Relaxed surfaces of CHf2S2Cu (P3m1)

Miller indices refer to the conventional cell with roughly a = 3.4 Å, c = 9.1 Å. A slab's termination, or an adsorbate's site, needn't be the most stable one. Unless it was free, the lattice is the bulk crystal's, which may come from another functional.

A (0001) slab (1 C, 1 Cu, 2 Hf and 2 S atoms), relaxed in r2SCAN with the first 3 atoms held:
6
Lattice="3.4376 0 0 -1.7188 2.9771 0 0 0 22.0238" pbc="T T F"
S 0 1.985 6.254
Hf 1.719 0.992 7.782
C 0 0 9.116
Hf 0 1.985 10.296
S 1.719 0.992 12.07
Cu 0 1.985 13.149

A (0001) slab with F added as an adsorbate (4 C, 4 Cu, 1 F, 8 Hf and 8 S atoms), relaxed in r2SCAN with the first 12 atoms held:
25
Lattice="6.8753 0 0 -3.4376 5.9542 0 0 0 22.0238" pbc="T T F"
S 0 1.985 6.254
S 3.438 1.985 6.254
S -1.719 4.962 6.254
S 1.719 4.962 6.254
Hf 1.719 0.992 7.782
Hf 5.156 0.992 7.782
Hf 0 3.969 7.782
Hf 3.438 3.969 7.782
C 0 0 9.116
C 3.438 0 9.116
C -1.719 2.977 9.116
C 1.719 2.977 9.116
Hf 0.001 1.991 10.317
Hf 3.437 1.984 10.268
Hf -1.713 4.959 10.317
Hf 1.715 4.96 10.316
S 1.741 1.005 11.985
S 5.137 1.004 11.988
S 3.438 3.947 11.988
S -0.005 3.967 12.329
Cu 3.441 1.987 13.083
Cu 0.002 1.87 13.233
Cu -1.817 5.021 13.233
Cu 1.816 5.018 13.222
F 0.013 0.007 14.29

A (0001) slab with F added as an adsorbate (4 C, 4 Cu, 1 F, 8 Hf and 8 S atoms), relaxed in r2SCAN with the first 12 atoms held:
25
Lattice="6.8753 0 0 -3.4376 5.9542 0 0 0 22.0238" pbc="T T F"
S 0 1.985 6.254
S 3.438 1.985 6.254
S -1.719 4.962 6.254
S 1.719 4.962 6.254
Hf 1.719 0.992 7.782
Hf 5.156 0.992 7.782
Hf 0 3.969 7.782
Hf 3.438 3.969 7.782
C 0 0 9.116
C 3.438 0 9.116
C -1.719 2.977 9.116
C 1.719 2.977 9.116
Hf -0.016 1.994 10.301
Hf 3.454 1.994 10.299
Hf -1.719 4.943 10.299
Hf 1.719 4.962 10.313
S 1.72 0.992 11.813
S 5.158 1.044 12.166
S -0.044 3.942 12.166
S 3.477 3.947 12.162
Cu 1.713 4.965 13.07
Cu 0.19 1.875 13.246
Cu 3.249 1.874 13.237
Cu -1.718 5.18 13.237
F 1.69 1.009 14.544
